Relaxed point defects in Ag2MgGeTe4 (I-42m)

Each is one defect in a periodic cell, named by the atoms that it adds and removes. Nearby atoms may have rearranged, and its site needn't be the most stable one. Unless it was free, the lattice is the bulk crystal's, which may come from another functional.

Ag in place of one Mg atom (Ag13Ge6Mg5Te24, charge -1), relaxed in r2SCAN+rVV10:
48
Lattice="3.1572 -9.4715 -6.3113 3.1572 9.4715 -6.3113 9.4715 -3.1572 6.3113" pbc="T T T"
Ag 6.334 -3.161 -9.485
Ag 9.453 -0.046 -9.472
Te 7.818 -4.817 -7.864
Te 4.823 -1.501 -7.878
Te 11.14 -1.488 -7.862
Te 7.807 1.49 -7.879
Te 4.83 4.814 -7.871
Ge 6.304 -6.326 -6.346
Mg 9.486 -3.157 -6.307
Ge 6.307 0.008 -6.327
Ge 12.636 -0.014 -6.278
Mg 9.47 3.151 -6.309
Ge 6.286 6.32 -6.28
Te 7.778 -7.803 -4.752
Te 4.838 -4.827 -4.767
Te 11.151 -4.83 -4.762
Te 7.794 -1.485 -4.768
Te 14.133 -1.497 -4.776
Te 4.82 1.485 -4.761
Te 11.143 1.506 -4.752
Te 7.812 4.82 -4.761
Te 4.802 7.812 -4.78
Ag 3.139 -6.318 -3.179
Ag 9.485 -6.339 -3.166
Ag 12.648 -3.133 -3.168
Ag 9.473 0.003 -3.164
Ag 6.323 3.153 -3.157
Ag 6.314 -3.158 -3.143
Ag 3.146 0.017 -3.141
Ag 12.614 3.17 -3.129
Ag 9.469 6.289 -3.139
Te 7.991 -4.66 -1.561
Te 10.958 -1.68 -1.554
Te 10.968 -8.004 -1.545
Te 4.637 -1.678 -1.537
Te 1.656 1.648 -1.539
Te 7.958 1.636 -1.546
Te 10.975 4.664 -1.54
Ag 12.622 -12.625 -0.002
Mg 12.626 -6.324 0.002
Ge 9.457 -3.152 0.011
Mg 6.29 -0.011 0.026
Mg 12.623 0.008 -0.004
Ge 9.476 3.173 -0.045
Te 10.95 1.681 1.531
Te 10.957 -4.646 1.557
Te 7.979 -1.666 1.577
Ag 9.523 -0.007 3.159

Mg in place of one Te atom (Ag12Ge6Mg7Te23, charge +2), relaxed in r2SCAN+rVV10:
48
Lattice="3.1572 -9.4715 -6.3113 3.1572 9.4715 -6.3113 9.4715 -3.1572 6.3113" pbc="T T T"
Ag 6.221 -2.956 -9.367
Mg 6.309 0.043 -9.145
Te 7.787 -4.743 -7.919
Te 10.989 -1.531 -7.88
Te 4.94 4.721 -7.84
Te 4.584 -1.676 -7.556
Ge 6.359 -6.271 -6.358
Ge 12.46 0.043 -6.369
Ge 6.344 0.093 -6.434
Mg 9.359 -3.173 -6.215
Mg 3.186 3.209 -6.199
Te 14.13 -1.603 -4.898
Te 7.812 4.643 -4.853
Te 7.954 -7.614 -4.767
Te 7.706 -1.431 -4.759
Te 4.842 1.465 -4.761
Te 10.953 1.458 -4.815
Te 4.716 7.931 -4.781
Te 4.987 -4.803 -4.667
Te 11.165 -4.75 -4.729
Ag 6.627 -9.568 -3.531
Ag 3.007 -6.179 -3.513
Ag 3.196 -0.046 -3.174
Ag 9.34 6.267 -3.207
Ag 12.825 -3.23 -3.094
Ag 9.405 -0.063 -3.114
Ag 12.592 2.89 -3.105
Ag 6.273 3.152 -3.117
Ag 9.614 -6.219 -2.994
Ag 6.446 -3.131 -2.992
Te 11.141 -1.552 -1.618
Te 1.753 1.734 -1.649
Te 7.981 1.68 -1.564
Te 10.944 4.606 -1.636
Te 10.964 -8.107 -1.54
Te 4.681 -1.629 -1.534
Te 8.073 -4.619 -1.4
Ge 9.632 -3.007 -0.104
Ge 3.297 -3.205 -0.013
Mg 6.348 0.049 0.032
Ge 9.417 3.181 0.008
Mg 12.403 -6.544 0.278
Mg 7.586 -5.119 1.344
Te 8.014 -1.7 1.528
Te 10.817 -4.616 1.647
Te 10.974 1.784 1.572
Ag 9.517 0.014 3.058
Mg 9.525 -3.117 6.062

Mg in place of one Te atom (Ag12Ge6Mg7Te23, charge -2), relaxed in r2SCAN+rVV10:
48
Lattice="3.1572 -9.4715 -6.3113 3.1572 9.4715 -6.3113 9.4715 -3.1572 6.3113" pbc="T T T"
Ag 6.282 -2.908 -9.441
Mg 6.429 0.128 -8.992
Te 10.867 -1.302 -8.096
Te 5.067 4.562 -8.054
Te 7.828 -4.742 -7.95
Te 4.641 -1.664 -7.576
Ge 6.345 -6.244 -6.372
Mg 9.448 -3.038 -6.379
Mg 3.281 3.148 -6.351
Ge 12.453 -0.035 -6.291
Ge 6.367 0.121 -6.26
Mg 3.178 -9.421 -6.238
Ge 6.325 6.125 -6.184
Te 10.862 1.645 -4.957
Te 8.057 4.494 -4.953
Te 7.82 -7.729 -4.797
Te 4.837 -4.832 -4.758
Te 11.275 -4.622 -4.83
Te 7.792 -1.507 -4.701
Te 14.394 -1.358 -4.587
Te 4.748 1.466 -4.632
Te 4.911 8.124 -4.572
Ag 9.563 -6.141 -3.341
Ag 9.521 0.03 -3.161
Ag 6.381 3.188 -3.182
Ag 9.298 6.269 -3.151
Ag 6.346 -3.203 -3.099
Ag 12.885 -3.111 -3.068
Ag 12.597 2.91 -3.143
Ag 3.134 -0.101 -3.016
Ag 5.969 -8.61 -2.769
Ag 4.02 -6.668 -2.719
Te 10.811 -8 -1.625
Te 8.033 -4.704 -1.551
Te 1.639 1.726 -1.575
Te 11.028 4.666 -1.594
Te 4.658 -1.761 -1.461
Te 11.012 -1.658 -1.541
Te 7.993 1.665 -1.503
Mg 6.041 -6.66 -0.683
Ge 9.465 -3.166 0.001
Mg 6.307 -0.032 0.021
Ge 9.515 3.211 -0.021
Mg 12.361 -6.522 0.11
Te 11.073 1.75 1.514
Te 10.885 -4.674 1.64
Te 7.97 -1.688 1.598
Ag 9.478 0.11 3.092

Mg in place of one Te atom (Ag12Ge6Mg7Te23, charge +1, atomic moments summing to 0.6 μB), relaxed in r2SCAN+rVV10:
48
Lattice="3.1572 -9.4715 -6.3113 3.1572 9.4715 -6.3113 9.4715 -3.1572 6.3113" pbc="T T T"
Ag 6.169 -2.972 -9.319
Mg 6.274 0.051 -9.137
Te 7.797 -4.752 -7.945
Te 11.015 -1.531 -7.941
Te 4.96 4.703 -7.87
Te 4.572 -1.666 -7.502
Ge 6.348 -6.262 -6.378
Ge 6.368 0.111 -6.432
Mg 9.391 -3.152 -6.286
Ge 12.473 0.024 -6.346
Mg 3.249 3.223 -6.195
Ge 6.428 6.246 -6.244
Te 10.854 1.512 -4.936
Te 7.9 4.519 -4.938
Te 7.954 -7.592 -4.783
Te 11.179 -4.728 -4.761
Te 14.146 -1.637 -4.828
Te 7.763 -1.432 -4.788
Te 4.997 -4.767 -4.689
Te 4.843 1.439 -4.728
Te 4.67 7.944 -4.715
Ag 6.643 -9.562 -3.578
Ag 3.045 -6.167 -3.546
Ag 3.186 -0.099 -3.171
Ag 9.33 6.196 -3.226
Ag 9.428 -0.011 -3.126
Ag 12.521 2.791 -3.115
Ag 6.313 3.159 -3.134
Ag 9.604 -6.168 -3.032
Ag 12.768 -3.244 -3.027
Ag 6.457 -3.082 -3.022
Te 11.147 -1.497 -1.597
Te 1.739 1.708 -1.639
Te 10.973 4.59 -1.62
Te 10.935 -8.057 -1.541
Te 4.676 -1.661 -1.498
Te 7.973 1.669 -1.536
Te 8.09 -4.566 -1.417
Ge 9.637 -2.965 -0.094
Mg 6.325 0.029 0.036
Ge 9.436 3.173 0.011
Mg 12.376 -6.535 0.287
Mg 7.632 -5.104 1.325
Te 8.005 -1.693 1.552
Te 10.98 1.76 1.578
Te 10.767 -4.623 1.66
Ag 9.497 0.027 3.105
Mg 9.518 -3.117 6.131

Mg in place of one Ag atom (Ag11Ge6Mg7Te24, charge +1), relaxed in r2SCAN+rVV10:
48
Lattice="3.1572 -9.4715 -6.3113 3.1572 9.4715 -6.3113 9.4715 -3.1572 6.3113" pbc="T T T"
Ag 6.313 -3.185 -9.464
Ag 9.463 -0.023 -9.495
Te 4.832 -1.503 -7.882
Te 11.138 -1.489 -7.869
Te 7.792 -4.834 -7.844
Te 7.822 1.483 -7.847
Te 4.813 4.818 -7.847
Ge 6.317 -6.357 -6.329
Mg 9.466 -3.155 -6.297
Ge 6.264 -0.002 -6.294
Te 4.831 -4.802 -4.773
Te 11.153 -4.808 -4.755
Te 7.784 -1.47 -4.761
Te 14.12 -1.507 -4.786
Te 4.831 7.759 -4.764
Te 7.796 -7.804 -4.745
Te 4.826 1.507 -4.738
Te 11.148 1.477 -4.742
Te 7.815 4.814 -4.733
Mg 3.163 -6.316 -3.161
Ag 9.482 -6.308 -3.179
Ag 3.153 -0.006 -3.176
Ag 9.46 -0.002 -3.152
Ag 12.634 -3.157 -3.128
Ag 6.332 -3.143 -3.127
Ag 6.316 3.163 -3.127
Te 10.964 -7.985 -1.577
Te 7.992 -4.661 -1.564
Te 4.648 -1.656 -1.558
Te 10.951 -1.671 -1.556
Te 1.662 1.65 -1.572
Te 7.982 1.664 -1.556
Te 10.958 4.635 -1.563
Ge 9.457 -9.438 -0.027
Mg 6.352 -6.293 0.03
Mg 12.592 -6.288 -0.022
Ge 3.211 -3.158 0.013
Ge 9.455 -3.15 -0.005
Mg 0.029 -0.047 -0.025
Mg 6.324 0.004 0.009
Mg 12.586 -0.023 0.031
Ge 9.46 3.164 -0.003
Te 10.946 -4.637 1.544
Te 7.985 -1.666 1.554
Te 10.944 1.679 1.553
Ag 9.474 -6.31 3.146
Ag 9.48 -0.006 3.149
Ag 6.323 -3.147 3.156

Ge in place of one Te atom (Ag12Ge7Mg6Te23, charge -1, atomic moments summing to 0.6 μB), loosely relaxed in r2SCAN+rVV10:
48
Lattice="3.1572 -9.4715 -6.3113 3.1572 9.4715 -6.3113 9.4715 -3.1572 6.3113" pbc="T T T"
Mg 6.32 0.003 -12.519
Ag 6.265 -3.105 -9.481
Ag 9.306 0.233 -9.398
Ag 6.523 2.959 -9.392
Te 7.783 -4.837 -7.914
Te 11.046 -1.409 -7.932
Te 4.92 4.712 -7.904
Te 4.8 -1.511 -7.811
Ge 7.871 1.553 -7.826
Ge 6.432 0.129 -6.474
Mg 9.431 -3.138 -6.358
Mg 9.411 3.09 -6.357
Ge 6.313 -6.305 -6.331
Mg 3.142 -3.161 -6.281
Ge 12.588 0.007 -6.314
Mg 3.169 3.126 -6.318
Ge 6.315 6.285 -6.297
Te 7.813 -7.79 -4.78
Te 11.13 -4.79 -4.801
Te 7.783 -1.481 -4.835
Te 4.827 1.458 -4.814
Te 4.835 -4.841 -4.746
Te 14.118 -1.429 -4.723
Te 11.127 1.508 -4.747
Te 7.827 4.814 -4.75
Te 4.889 7.811 -4.706
Ag 9.493 -6.294 -3.16
Ag 12.674 -3.182 -3.152
Ag 6.357 -3.127 -3.176
Ag 9.457 -0.06 -3.203
Ag 3.169 -0.008 -3.193
Ag 6.297 3.122 -3.198
Ag 12.64 3.088 -3.069
Ag 9.433 6.33 -3.108
Te 10.964 -7.991 -1.553
Te 7.965 -4.664 -1.551
Te 4.637 -1.692 -1.561
Te 10.952 -1.691 -1.558
Te 7.986 1.645 -1.587
Te 1.667 1.626 -1.535
Te 10.979 4.663 -1.529
Ge 9.448 -3.166 -0.007
Mg 6.305 -0.013 -0.019
Ge 9.444 3.157 -0.018
Te 10.959 1.675 1.518
Te 10.907 -4.663 1.577
Te 7.97 -1.67 1.559
Ag 9.506 -0.01 3.161

Ge in place of one Ag atom (Ag11Ge7Mg6Te24, charge +3), relaxed in r2SCAN+rVV10:
48
Lattice="3.1572 -9.4715 -6.3113 3.1572 9.4715 -6.3113 9.4715 -3.1572 6.3113" pbc="T T T"
Ag 6.342 -3.207 -9.479
Te 7.766 1.498 -7.985
Te 4.838 -1.57 -7.874
Te 4.851 4.782 -7.914
Te 7.742 -4.835 -7.783
Te 11.133 -1.501 -7.828
Ge 6.331 -6.452 -6.324
Mg 9.457 -3.18 -6.26
Ge 6.179 -0.006 -6.292
Te 11.22 -4.779 -4.754
Te 7.759 -1.448 -4.792
Te 11.061 1.485 -4.762
Te 4.884 7.698 -4.762
Te 7.863 -7.798 -4.73
Te 4.814 -4.838 -4.701
Te 14.112 -1.48 -4.685
Te 4.819 1.531 -4.714
Te 7.821 4.79 -4.715
Ag 6.371 -9.506 -3.22
Ge 3.145 -6.298 -3.182
Ag 9.545 -6.271 -3.18
Ag 3.109 0.017 -3.185
Ag 12.604 3.128 -3.187
Ag 6.328 -3.118 -3.13
Ag 9.41 -0.01 -3.145
Ag 6.291 3.198 -3.081
Ag 9.483 6.312 -3.131
Ag 12.649 -3.176 -3.044
Te 10.986 -7.995 -1.59
Te 8.008 -4.641 -1.606
Te 10.906 -1.681 -1.571
Te 4.654 -1.611 -1.596
Te 1.618 1.657 -1.571
Te 7.989 1.699 -1.559
Te 11.009 4.649 -1.543
Ge 9.424 -9.366 -0.038
Mg 12.519 -6.266 -0.005
Mg 6.35 -6.227 -0.025
Ge 3.317 -3.147 0.005
Ge 9.424 -3.144 0.004
Mg 0.091 -0.07 0.016
Mg 12.549 -0.109 0.023
Mg 6.364 0.002 -0.006
Ge 9.494 3.167 -0.011
Te 10.996 1.68 1.522
Te 10.911 -4.624 1.559
Te 7.967 -1.67 1.569
Ag 9.493 0.019 3.089

Ge in place of one Ag atom (Ag11Ge7Mg6Te24, charge +2, atomic moments summing to 0.7 μB), relaxed in r2SCAN+rVV10:
48
Lattice="3.1572 -9.4715 -6.3113 3.1572 9.4715 -6.3113 9.4715 -3.1572 6.3113" pbc="T T T"
Ag 6.321 -3.195 -9.467
Te 4.837 -1.537 -7.868
Te 11.122 -1.506 -7.863
Te 7.821 1.44 -7.863
Te 4.807 4.817 -7.853
Te 7.78 -4.838 -7.835
Ge 6.326 -6.392 -6.344
Mg 9.461 -3.176 -6.279
Ge 6.236 -0.036 -6.262
Te 4.836 -4.779 -4.786
Te 11.209 -4.776 -4.758
Te 11.099 1.472 -4.754
Te 4.84 7.744 -4.752
Te 7.836 -7.774 -4.742
Te 7.769 -1.502 -4.744
Te 14.102 -1.477 -4.749
Te 4.836 1.511 -4.717
Te 7.815 4.807 -4.73
Ag 6.352 -9.487 -3.225
Ge 3.181 -6.299 -3.157
Ag 9.538 -6.267 -3.189
Ag 3.122 0.013 -3.186
Ag 9.429 -0.014 -3.155
Ag 6.304 -3.154 -3.092
Ag 12.662 -3.149 -3.071
Ag 6.321 3.177 -3.107
Ag 9.488 6.305 -3.138
Te 10.964 -8.005 -1.603
Te 8.002 -4.661 -1.581
Te 10.926 -1.674 -1.56
Te 4.634 -1.627 -1.57
Te 1.634 1.66 -1.575
Te 7.996 1.68 -1.555
Te 10.999 4.64 -1.552
Ge 9.421 -9.407 -0.051
Mg 6.352 -6.262 0.008
Mg 12.525 -6.273 -0.04
Ge 3.249 -3.139 0.022
Ge 9.433 -3.145 -0.003
Mg 12.568 -0.085 0.04
Mg 0.056 -0.045 0.001
Mg 6.338 0.013 -0.001
Ge 9.486 3.169 -0.009
Te 10.923 -4.627 1.546
Te 10.975 1.679 1.536
Te 7.963 -1.67 1.554
Ag 9.462 -6.337 3.118
Ag 9.486 0.001 3.1

Ge in place of one Mg atom (Ag32Ge17Mg15Te64, charge +2), relaxed in r2SCAN+rVV10:
128
Lattice="0 -12.6287 -12.6226 -12.6287 0 -12.6226 12.6287 0 -12.6226" pbc="T T T"
Ag -3.143 -12.616 -34.668
Ag 3.141 -12.623 -34.652
Ag -0.018 -9.501 -34.666
Te 1.488 -11.131 -33.058
Ge -0.002 -12.624 -31.514
Mg -3.154 -9.472 -31.52
Te -1.486 -11.133 -29.971
Te 4.83 -11.149 -29.979
Te 1.483 -7.793 -29.977
Ag -3.157 -12.618 -28.373
Ag -6.303 -9.454 -28.383
Ag -0.003 -9.461 -28.374
Ag -3.154 -6.306 -28.381
Te 1.675 -10.95 -26.797
Te 7.983 -10.994 -26.84
Te -4.644 -10.944 -26.789
Te -1.671 -7.97 -26.784
Te 4.673 -7.959 -26.771
Te 1.65 -4.637 -26.825
Ge 3.163 -9.465 -25.25
Mg -6.287 -12.623 -25.241
Ge -9.492 -9.491 -25.15
Ge -3.155 -9.463 -25.235
Mg 0.007 -6.324 -25.236
Mg 6.316 -6.31 -25.181
Ge -3.139 -3.127 -25.147
Te -7.98 -10.986 -23.651
Te -1.666 -10.951 -23.691
Te 4.649 -10.95 -23.697
Te 11.038 -11.046 -23.719
Te 8.068 -8.064 -23.678
Te -4.658 -7.959 -23.707
Te 1.684 -7.979 -23.692
Te 4.574 -4.552 -23.674
Te 1.596 -1.571 -23.714
Te -1.633 -4.631 -23.649
Ag -3.146 -12.627 -22.103
Ag 3.16 -12.624 -22.112
Ag -6.3 -9.454 -22.087
Ag 0.013 -9.471 -22.104
Ag 6.305 -9.461 -22.096
Ag -9.461 -6.312 -22.087
Ag -3.164 -6.316 -22.087
Ag 3.162 -6.309 -22.096
Ag -6.333 -3.176 -22.082
Ag 0.019 -3.116 -22.045
Te -4.824 -11.148 -20.508
Te 1.497 -11.139 -20.509
Te 7.795 -11.114 -20.474
Te -7.802 -7.805 -20.482
Te -1.474 -7.798 -20.512
Te 4.832 -7.79 -20.503
Te 11.12 -7.795 -20.474
Te -4.824 -4.825 -20.483
Te 1.51 -4.824 -20.476
Te 7.801 -4.832 -20.498
Te 4.836 -1.505 -20.472
Te -1.491 -1.481 -20.445
Ge 0.006 -12.626 -18.969
Mg -3.166 -9.453 -18.97
Mg 3.157 -9.473 -18.962
Ge -6.308 -12.608 -18.929
Mg -9.453 -9.452 -18.897
Ge -12.611 -6.311 -18.929
Ge -6.314 -6.313 -18.935
Ge -0.013 -6.314 -18.933
Ge 6.315 -6.312 -18.93
Mg -3.17 -3.17 -18.908
Mg 3.158 -3.152 -18.898
Ge -6.316 -0.013 -18.931
Te -1.48 -11.131 -17.425
Te 4.836 -11.111 -17.383
Te -4.824 -7.803 -17.389
Te 1.513 -7.798 -17.387
Te 7.801 -7.783 -17.358
Te -7.798 -4.823 -17.384
Te -1.478 -4.827 -17.362
Te 4.841 -4.831 -17.357
Te 11.129 -4.819 -17.382
Te -4.823 -1.472 -17.362
Te 1.487 -1.488 -17.354
Te 7.808 -1.504 -17.385
Ag 3.149 -12.615 -15.816
Ag -6.322 -9.455 -15.78
Ag 0.018 -9.491 -15.817
Ag -9.452 -6.318 -15.774
Ag -3.171 -6.303 -15.781
Ag 3.166 -6.305 -15.766
Ag -6.292 -3.171 -15.786
Ag 0.003 -3.159 -15.754
Ag 6.319 -3.155 -15.761
Ag 3.153 0 -15.758
Te 4.574 -8.052 -14.171
Te -1.64 -7.986 -14.215
Te 1.674 -4.651 -14.171
Te 8.054 -4.571 -14.166
Te -1.673 -1.673 -14.174
Te 4.645 -1.677 -14.173
Te -7.967 -1.635 -14.212
Te 1.588 -11.049 -14.143
Te -4.665 -4.668 -14.149
Te 11.051 -1.579 -14.141
Ge -3.139 -9.497 -12.721
Mg 6.314 -6.315 -12.672
Ge -9.483 -3.121 -12.712
Ge 0.003 -12.625 -12.62
Mg -0.001 -6.299 -12.623
Ge -3.16 -3.16 -12.626
Ge 3.158 -3.161 -12.618
Mg 0.004 0.001 -12.624
Mg 6.292 -0.002 -12.627
Te 4.659 -4.667 -11.088
Te -1.674 -4.646 -11.072
Te -4.638 -1.671 -11.068
Te 1.674 -1.674 -11.069
Te 1.634 -7.988 -11.027
Te 7.973 -1.637 -11.026
Ag -3.159 -6.306 -9.472
Ag -6.299 -3.153 -9.466
Ag -0.001 -3.158 -9.481
Te 1.484 -4.829 -7.882
Te -1.483 -1.488 -7.885
Te 4.827 -1.477 -7.884
Mg -3.146 -3.151 -6.338
Mg 3.174 -3.171 -6.339
Te 1.498 -1.482 -4.795
Ag 0.004 -3.13 -3.189
Ag -3.122 -0.003 -3.201

One Ag vacancy (Ag31Ge16Mg16Te64, charge -1), relaxed in r2SCAN+rVV10:
127
Lattice="0 -12.6287 -12.6226 -12.6287 0 -12.6226 12.6287 0 -12.6226" pbc="T T T"
Ag 3.088 -12.466 -34.561
Te 1.185 -11.019 -33.265
Mg 3.033 -9.522 -31.714
Ge 6.29 -12.614 -31.56
Te 4.759 -11.105 -30.069
Te 1.482 -7.798 -30.053
Te -1.513 -11.154 -30.043
Ag -0.011 -9.478 -28.47
Ag 3.156 -12.619 -28.422
Ag 6.273 -9.499 -28.415
Ag 3.119 -6.313 -28.42
Te -4.647 -10.961 -26.807
Te 1.647 -10.956 -26.822
Te 7.957 -10.97 -26.798
Te -1.667 -7.996 -26.822
Te 4.621 -7.982 -26.814
Te 1.65 -4.632 -26.803
Ge -3.16 -9.469 -25.254
Ge 3.14 -9.478 -25.257
Mg -0.01 -6.321 -25.263
Mg 6.29 -6.308 -25.259
Ge -9.476 -9.451 -25.208
Ge 9.453 -9.497 -25.212
Ge 3.119 -3.136 -25.221
Mg 12.573 -12.518 -25.094
Te -7.982 -10.993 -23.701
Te -1.676 -10.964 -23.696
Te 4.631 -10.96 -23.693
Te -4.648 -7.991 -23.686
Te 1.661 -7.986 -23.694
Te 7.956 -7.963 -23.701
Te -1.659 -4.642 -23.691
Te 4.631 -4.636 -23.691
Te 1.7 -1.608 -23.634
Te 11.052 -10.683 -23.541
Ag 9.62 -12.587 -22.225
Ag -3.173 -12.626 -22.085
Ag -6.357 -9.466 -22.09
Ag -0.011 -9.472 -22.088
Ag 6.337 -9.492 -22.082
Ag -3.159 -6.306 -22.092
Ag 3.161 -6.324 -22.086
Ag 6.301 -3.155 -22.059
Ag 0.014 -3.128 -22.094
Ag 9.51 -6.478 -21.947
Te 11.41 -7.935 -20.653
Te 7.855 -11.184 -20.543
Te -4.841 -11.127 -20.488
Te 1.481 -11.143 -20.486
Te -7.873 -7.774 -20.548
Te -1.497 -7.804 -20.485
Te 4.824 -7.824 -20.486
Te 7.809 -4.857 -20.502
Te -4.848 -4.837 -20.491
Te 1.483 -4.832 -20.488
Te -1.521 -1.513 -20.479
Te 4.793 -1.459 -20.502
Mg 9.57 -9.431 -19.087
Ge 6.327 -12.606 -18.956
Ge -6.349 -6.349 -18.961
Ge 0.003 0 -18.975
Ge -0.016 -12.626 -18.929
Mg -3.164 -9.476 -18.924
Mg 3.147 -9.474 -18.922
Ge -0.002 -6.322 -18.928
Ge 6.316 -6.332 -18.936
Mg -3.173 -3.179 -18.925
Mg 3.16 -3.163 -18.934
Mg 9.45 -3.157 -18.936
Te -1.487 -11.131 -17.362
Te 4.831 -11.138 -17.377
Te -4.851 -7.813 -17.381
Te 1.469 -7.817 -17.36
Te 7.848 -7.841 -17.446
Te -7.801 -4.842 -17.382
Te -1.493 -4.844 -17.367
Te 4.826 -4.846 -17.374
Te 11.124 -4.823 -17.394
Te -4.844 -1.485 -17.383
Te 1.482 -1.495 -17.392
Te 7.784 -1.472 -17.378
Ag 3.147 -12.614 -15.766
Ag 6.333 -9.448 -15.793
Ag -3.17 -6.34 -15.766
Ag 3.133 -6.312 -15.756
Ag 9.455 -6.327 -15.799
Ag -6.324 -3.161 -15.776
Ag 0.021 -3.186 -15.768
Ag 6.306 -3.159 -15.778
Ag 12.584 -3.134 -15.765
Ag -3.154 -0.004 -15.785
Ag 9.479 -0.006 -15.757
Ag -0.009 -9.476 -15.71
Te 4.649 -7.98 -14.172
Te -4.644 -4.641 -14.178
Te 7.993 -4.64 -14.182
Te -8.001 -1.681 -14.174
Te -1.671 -1.689 -14.184
Te 4.617 -1.683 -14.183
Te 1.671 -10.97 -14.132
Te -1.69 -7.984 -14.135
Te 1.618 -4.707 -14.118
Te 10.988 -1.615 -14.114
Mg 6.312 -6.311 -12.623
Ge -3.141 -3.184 -12.602
Ge 3.128 -3.174 -12.626
Ge 9.48 -3.15 -12.623
Mg -6.311 -0.013 -12.631
Mg -0.011 -0.004 -12.643
Mg 6.3 -0.014 -12.625
Mg 0.034 -6.433 -12.475
Te 4.61 -4.666 -11.064
Te -4.648 -1.684 -11.066
Te 1.639 -1.681 -11.072
Te 8.003 -1.656 -11.059
Te -1.723 -4.715 -11.017
Te 1.551 -8.266 -10.918
Ag 2.996 -6.366 -9.605
Ag -0.032 -3.199 -9.477
Ag 6.305 -3.159 -9.499
Ag 3.14 -0.018 -9.472
Te 1.499 -4.819 -7.861
Te -1.496 -1.49 -7.869
Te 4.826 -1.49 -7.866
Ge -0.039 -6.325 -6.36
Mg 3.153 -3.153 -6.303
Te 1.475 -1.481 -4.748
